Relaxed surfaces of RhPd5 (P-3m1)

Miller indices refer to the conventional cell with roughly a = 2.7 Å, c = 13.6 Å. A slab's termination, or an adsorbate's site, needn't be the most stable one. Unless it was free, the lattice is the bulk crystal's, which may come from another functional.

A (01-12) slab (25 Pd and 5 Rh atoms, net moment 17 μB), relaxed in r2SCAN+rVV10:
30
Lattice="2.74 0 0 0 14.3014 0 0 0 23.3228" pbc="T T F"
Pd 0 1.533 7.17
Pd 1.37 3.95 7.183
Pd 0 6.352 7.18
Pd 1.37 8.752 7.175
Pd 0 11.162 7.16
Rh 1.37 13.508 7.292
Rh 0 0.006 9.419
Pd 1.37 2.346 9.436
Pd 0 4.746 9.433
Pd 1.37 7.144 9.428
Pd 0 9.541 9.424
Pd 1.37 11.938 9.421
Pd 0 12.753 11.648
Rh 1.37 0.787 11.661
Pd 0 3.123 11.675
Pd 1.37 5.532 11.666
Pd 0 7.938 11.661
Pd 1.37 10.344 11.657
Rh 0 1.568 13.904
Pd 1.37 3.938 13.902
Pd 0 6.335 13.899
Pd 1.37 8.732 13.895
Pd 0 11.13 13.89
Pd 1.37 13.53 13.887
Rh 1.37 2.369 16.03
Pd 1.37 7.125 16.148
Pd 0 9.525 16.143
Pd 1.37 11.926 16.139
Pd 0 0.042 16.153
Pd 0 4.714 16.162

A (0001) slab (5 Pd and 1 Rh atoms, net moment 3.2 μB), relaxed in r2SCAN+rVV10 with the first 2 atoms held:
6
Lattice="2.74 0 0 -1.37 2.373 0 0 0 25.5618" pbc="T T F"
Rh 0 0 11.646
Pd 0 1.582 13.851
Pd 0 1.582 7.184
Pd 1.37 0.791 9.456
Pd 1.37 0.791 16.114
Pd 0 0 18.384

A (10-14) slab (30 Pd and 6 Rh atoms, net moment 18.9 μB), relaxed in r2SCAN+rVV10:
36
Lattice="2.74 0 0 0 16.4955 0 0 0 24.0937" pbc="T T F"
Pd 1.37 1.338 7.187
Pd 1.37 4.132 7.2
Pd 1.37 6.904 7.204
Pd 1.37 9.673 7.21
Pd 1.37 12.457 7.223
Rh 1.37 15.131 7.331
Pd 0 2.751 9.116
Pd 0 5.522 9.118
Pd 0 8.3 9.131
Pd 0 11.062 9.148
Pd 0 0.006 9.15
Rh 0 13.768 9.151
Pd 1.37 1.396 11.087
Pd 1.37 4.146 11.057
Pd 1.37 6.916 11.058
Pd 1.37 9.694 11.084
Rh 1.37 12.398 11.082
Pd 1.37 15.112 11.079
Pd 0 0.022 13.036
Pd 0 2.791 13.037
Pd 0 5.542 13.007
Pd 0 8.321 13.015
Rh 0 11.034 13.012
Pd 0 13.739 13.009
Pd 1.37 6.931 14.944
Rh 1.37 9.665 14.943
Pd 1.37 12.371 14.946
Pd 1.37 1.416 14.976
Pd 1.37 4.186 14.978
Pd 1.37 15.133 14.963
Rh 0 8.302 16.763
Pd 0 0.033 16.89
Pd 0 2.806 16.894
Pd 0 5.6 16.907
Pd 0 10.976 16.871
Pd 0 13.76 16.884

A (0001) slab (5 Pd and 1 Rh atoms, net moment 3.6 μB), relaxed in r2SCAN+rVV10 with the first 2 atoms held:
6
Lattice="2.74 0 0 -1.37 2.373 0 0 0 25.5598" pbc="T T F"
Pd 0 1.582 11.58
Pd 1.37 0.791 13.851
Pd 1.37 0.791 7.176
Rh 0 0 9.386
Pd 0 0 16.109
Pd 0 1.582 18.376

A (02-23) slab (45 Pd and 9 Rh atoms, net moment 31 μB), relaxed in r2SCAN+rVV10 with the first 20 atoms held:
54
Lattice="2.74 0 0 -1.37 27.9053 0 0 0 24.4796" pbc="T T F"
Pd 0 17.195 10.426
Pd 1.37 19.592 10.612
Pd 0 21.988 10.798
Pd 1.37 24.384 10.983
Pd 0 26.782 11.169
Rh 0 1.211 11.371
Pd 1.37 3.545 11.573
Pd 0 5.942 11.759
Pd 1.37 8.338 11.945
Pd 0 10.734 12.131
Pd 1.37 13.132 12.316
Rh 0 15.466 12.518
Pd 1.37 17.8 12.721
Pd 0 20.198 12.906
Pd 1.37 22.594 13.092
Pd 0 24.99 13.278
Pd 1.37 27.388 13.463
Rh 1.37 1.816 13.666
Pd 0 4.15 13.868
Pd 1.37 6.548 14.053
Pd 0 4.842 7.252
Pd 1.37 7.197 7.371
Pd 0 9.555 7.534
Pd 1.37 11.945 7.713
Rh 0 14.263 8.04
Pd 1.37 16.586 8.103
Pd 0 18.993 8.315
Pd 1.37 21.39 8.497
Pd 0 23.78 8.679
Pd 1.37 26.185 8.857
Rh 1.37 0.603 9.171
Pd 0 2.918 9.186
Pd 1.37 5.335 9.505
Pd 0 7.741 9.668
Pd 1.37 10.127 9.841
Pd 0 12.51 10.031
Rh 1.37 14.871 10.225
Pd 0 8.938 14.235
Pd 1.37 11.327 14.421
Pd 0 13.717 14.606
Rh 1.37 16.043 14.789
Pd 0 18.441 14.976
Pd 1.37 20.859 15.27
Pd 0 23.224 15.399
Pd 1.37 25.61 15.58
Pd 1.37 0.106 15.786
Rh 0 2.432 15.869
Pd 1.37 4.753 16.178
Pd 0 7.157 16.36
Pd 1.37 9.541 16.542
Pd 0 11.93 16.725
Pd 1.37 14.335 16.925
Rh 0 16.65 16.964
Pd 1.37 18.938 17.245

A (02-23) slab (45 Pd and 9 Rh atoms, net moment 30.6 μB), relaxed in r2SCAN+rVV10 with the first 20 atoms held:
54
Lattice="2.74 0 0 -1.37 27.9053 0 0 0 24.4791" pbc="T T F"
Pd 0 18.987 10.426
Pd 1.37 21.383 10.612
Pd 0 23.779 10.798
Pd 1.37 26.177 10.983
Rh 1.37 0.605 11.185
Pd 0 2.939 11.388
Pd 1.37 5.337 11.573
Pd 0 7.733 11.759
Pd 1.37 10.129 11.945
Pd 0 12.527 12.13
Rh 1.37 14.861 12.332
Pd 0 17.195 12.535
Pd 1.37 19.592 12.72
Pd 0 21.988 12.906
Pd 1.37 24.384 13.092
Pd 0 26.782 13.277
Rh 0 1.211 13.48
Pd 1.37 3.545 13.682
Pd 0 5.942 13.867
Pd 1.37 8.338 14.053
Pd 0 6.605 7.266
Pd 1.37 8.971 7.369
Pd 0 11.343 7.53
Rh 1.37 13.661 7.857
Pd 0 15.984 7.919
Pd 1.37 18.384 8.12
Pd 0 20.779 8.315
Pd 1.37 23.171 8.494
Pd 0 25.573 8.672
Rh 1.37 27.893 8.981
Pd 1.37 2.309 9.066
Pd 0 4.701 9.209
Pd 1.37 7.117 9.508
Pd 0 9.521 9.666
Pd 1.37 11.911 9.846
Rh 0 14.27 10.041
Pd 1.37 16.6 10.242
Pd 0 10.726 14.236
Pd 1.37 13.116 14.421
Rh 0 15.447 14.621
Pd 1.37 17.812 14.807
Pd 0 20.221 14.976
Pd 1.37 22.636 15.275
Pd 0 25.012 15.398
Pd 1.37 27.411 15.597
Rh 1.37 1.83 15.684
Pd 0 4.149 15.994
Pd 1.37 6.552 16.167
Pd 0 8.944 16.358
Pd 1.37 11.333 16.543
Pd 0 13.734 16.742
Rh 1.37 16.062 16.803
Pd 0 18.36 17.113
Pd 1.37 20.731 17.222

A (01-13) slab (50 Pd and 10 Rh atoms, net moment 33.2 μB), relaxed in r2SCAN+rVV10:
60
Lattice="2.74 0 0 0 30.508 0 0 0 24.8335" pbc="T T F"
Pd 0 5.83 7.244
Pd 1.37 3.487 7.537
Pd 0 18.717 7.584
Pd 0 1.132 7.869
Pd 1.37 16.363 7.892
Rh 1.37 29.373 8.348
Rh 0 14.13 8.366
Pd 1.37 11.814 8.57
Pd 0 27.056 8.563
Pd 0 9.466 8.893
Pd 1.37 24.696 8.921
Pd 1.37 7.126 9.192
Pd 0 22.347 9.224
Pd 1.37 19.999 9.538
Pd 0 4.701 9.639
Pd 1.37 2.304 9.987
Pd 0 17.57 9.99
Rh 0 30.504 10.322
Rh 1.37 15.242 10.356
Pd 0 12.903 10.706
Pd 1.37 28.162 10.689
Pd 1.37 10.546 11.04
Pd 0 25.793 11.042
Pd 0 8.176 11.34
Pd 1.37 23.43 11.372
Pd 1.37 5.812 11.704
Pd 0 21.054 11.675
Pd 0 3.423 12.069
Pd 1.37 18.687 12.058
Rh 1.37 1.107 12.417
Rh 0 16.361 12.417
Pd 1.37 14.036 12.776
Pd 0 29.3 12.765
Pd 1.37 26.911 13.129
Pd 0 11.668 13.159
Pd 1.37 9.292 13.462
Pd 0 24.547 13.494
Pd 0 6.93 13.791
Pd 1.37 22.177 13.793
Pd 1.37 4.561 14.145
Pd 0 19.82 14.128
Rh 0 2.219 14.511
Rh 1.37 17.481 14.478
Pd 0 15.152 14.844
Pd 1.37 30.419 14.846
Pd 0 28.022 15.195
Pd 1.37 12.724 15.295
Pd 0 10.376 15.61
Pd 1.37 25.597 15.641
Pd 1.37 8.027 15.912
Pd 0 23.257 15.94
Pd 0 5.667 16.27
Pd 1.37 20.909 16.264
Rh 1.37 3.35 16.486
Rh 0 18.593 16.468
Pd 1.37 16.36 16.941
Pd 0 1.083 16.964
Pd 0 14.006 17.249
Pd 1.37 29.236 17.297
Pd 0 26.893 17.589

A (12-32) slab (60 Pd and 12 Rh atoms, net moment 41.2 μB), relaxed in r2SCAN+rVV10:
72
Lattice="7.2495 0 0 2.0713 13.6097 0 0 0 24.1312" pbc="T T F"
Pd 1.514 2.224 7.246
Pd 7.743 11.398 7.246
Pd 3.064 4.532 7.272
Pd 4.616 6.816 7.278
Pd 6.17 9.1 7.268
Rh 7.214 0.021 7.367
Pd 6.186 2.337 8.047
Pd 5.155 11.52 8.037
Pd 7.743 4.636 8.061
Pd 2.04 6.931 8.06
Pd 3.595 9.221 8.058
Rh 4.672 0.079 8.181
Rh 2.078 0.233 8.937
Pd 3.648 2.438 8.899
Pd 5.207 4.722 8.906
Pd 6.754 7.013 8.903
Pd 8.304 9.3 8.9
Pd 2.611 11.592 8.9
Rh 6.726 0.366 9.886
Pd 1.043 2.591 9.854
Pd 2.602 4.874 9.858
Pd 4.147 7.157 9.857
Pd 5.696 9.438 9.852
Pd 7.258 11.709 9.858
Pd 5.685 2.716 10.742
Pd 7.24 5.007 10.735
Pd 1.533 7.291 10.733
Pd 3.085 9.576 10.731
Pd 4.647 11.859 10.715
Rh 4.137 0.491 10.75
Rh 1.564 0.589 11.603
Pd 3.11 2.822 11.628
Pd 4.665 5.112 11.632
Pd 6.21 7.401 11.634
Pd 7.758 9.686 11.634
Pd 2.069 11.979 11.627
Rh 6.204 0.712 12.529
Pd 0.52 2.931 12.504
Pd 2.08 5.224 12.497
Pd 3.629 7.509 12.497
Pd 5.174 9.798 12.5
Pd 6.728 12.088 12.503
Rh 3.63 0.809 13.381
Pd 5.191 3.051 13.416
Pd 6.754 5.334 13.4
Pd 8.305 7.619 13.398
Pd 2.599 9.903 13.396
Pd 4.153 12.194 13.39
Rh 1.041 0.934 14.245
Pd 2.581 3.201 14.274
Pd 4.143 5.472 14.279
Pd 5.691 7.753 14.274
Pd 7.237 10.036 14.273
Pd 8.796 12.319 14.277
Rh 5.689 1.067 15.194
Pd 7.227 3.318 15.231
Pd 1.535 5.611 15.231
Pd 3.084 7.897 15.228
Pd 4.632 10.188 15.225
Pd 6.191 12.472 15.232
Rh 3.096 1.221 15.951
Pd 4.684 3.391 16.094
Pd 6.244 5.689 16.073
Pd 7.799 7.979 16.071
Pd 2.096 10.274 16.07
Pd 3.653 12.573 16.084
Rh 0.553 1.28 16.764
Pd 2.096 3.512 16.885
Pd 3.668 5.81 16.863
Pd 5.222 8.094 16.853
Pd 6.775 10.378 16.859
Pd 8.324 12.686 16.885

A (10-16) slab (35 Pd and 7 Rh atoms, net moment 21.7 μB), relaxed in r2SCAN+rVV10:
42
Lattice="2.74 0 0 0 19.6143 0 0 0 25.2511" pbc="T T F"
Pd 0 2.009 7.274
Pd 1.37 11.887 7.289
Pd 0 4.676 7.769
Rh 1.37 14.443 7.912
Pd 1.37 17.063 8.23
Pd 0 7.352 8.281
Pd 1.37 0.142 8.692
Pd 0 10.039 8.788
Pd 1.37 2.931 9.389
Rh 0 12.728 9.421
Pd 1.37 5.661 9.932
Pd 0 15.428 9.964
Pd 0 18.113 10.404
Pd 1.37 8.362 10.456
Pd 0 1.161 10.927
Rh 1.37 10.995 10.992
Pd 0 3.905 11.524
Pd 1.37 13.673 11.554
Pd 0 6.643 12.112
Pd 1.37 16.414 12.128
Rh 0 9.279 12.626
Pd 1.37 19.086 12.626
Pd 1.37 2.144 13.123
Pd 0 11.916 13.139
Pd 1.37 4.886 13.697
Pd 0 14.653 13.728
Rh 1.37 7.564 14.259
Pd 0 17.398 14.324
Pd 0 0.446 14.847
Pd 1.37 10.196 14.796
Pd 0 3.131 15.287
Pd 1.37 12.898 15.319
Rh 0 5.831 15.83
Pd 1.37 15.628 15.862
Pd 0 8.519 16.463
Pd 1.37 18.417 16.559
Pd 1.37 1.496 17.021
Pd 0 11.207 16.97
Rh 1.37 4.116 17.339
Pd 0 13.883 17.482
Pd 1.37 6.672 17.962
Pd 0 16.549 17.977

A (10-12) slab (25 Pd and 5 Rh atoms, net moment 16.1 μB), relaxed in r2SCAN+rVV10:
30
Lattice="2.74 0 0 0 14.3014 0 0 0 26.2497" pbc="T T F"
Pd 0 10.075 7.296
Pd 0 7.407 7.974
Pd 0 4.802 8.673
Rh 1.37 11.849 8.768
Pd 0 2.167 9.345
Pd 1.37 9.269 9.486
Pd 0 13.804 9.957
Pd 1.37 6.637 10.21
Pd 1.37 3.988 10.894
Rh 0 11.141 10.912
Pd 1.37 1.329 11.558
Pd 0 8.513 11.715
Pd 1.37 12.998 12.285
Pd 0 5.85 12.441
Pd 0 3.213 13.125
Rh 1.37 10.364 13.125
Pd 0 0.577 13.809
Pd 1.37 7.73 13.964
Pd 0 12.215 14.535
Pd 1.37 5.098 14.692
Rh 0 9.587 15.338
Pd 1.37 2.439 15.356
Pd 1.37 14.091 16.04
Pd 0 6.925 16.293
Pd 1.37 11.459 16.763
Pd 0 4.26 16.904
Rh 1.37 8.879 17.481
Pd 0 1.624 17.577
Pd 0 13.321 18.276
Pd 0 10.653 18.953

A (01-14) slab (30 Pd and 6 Rh atoms, net moment 20.5 μB), relaxed in r2SCAN+rVV10:
36
Lattice="2.74 0 0 0 16.4955 0 0 0 25.3614" pbc="T T F"
Pd 1.37 7.726 7.275
Pd 1.37 15.938 7.266
Pd 0 5.448 7.837
Rh 0 13.762 7.965
Pd 1.37 3.184 8.447
Pd 1.37 11.511 8.432
Pd 0 0.918 9.111
Pd 0 9.23 9.065
Pd 1.37 6.882 9.792
Rh 1.37 15.145 9.802
Pd 0 4.553 10.418
Pd 0 12.85 10.428
Pd 1.37 2.245 11.072
Pd 1.37 10.543 11.051
Pd 0 8.252 11.71
Rh 0 16.492 11.725
Pd 1.37 5.938 12.351
Pd 1.37 14.239 12.354
Pd 0 3.622 13.007
Pd 0 11.923 13.011
Rh 1.37 1.369 13.637
Pd 1.37 9.609 13.652
Pd 0 7.318 14.311
Pd 0 15.616 14.29
Pd 1.37 5.011 14.933
Pd 1.37 13.308 14.944
Rh 0 2.716 15.56
Pd 0 10.979 15.57
Pd 1.37 0.447 16.25
Pd 1.37 8.631 16.297
Pd 0 6.35 16.93
Pd 0 14.677 16.914
Rh 1.37 4.099 17.397
Pd 1.37 12.413 17.524
Pd 0 1.923 18.096
Pd 0 10.135 18.087
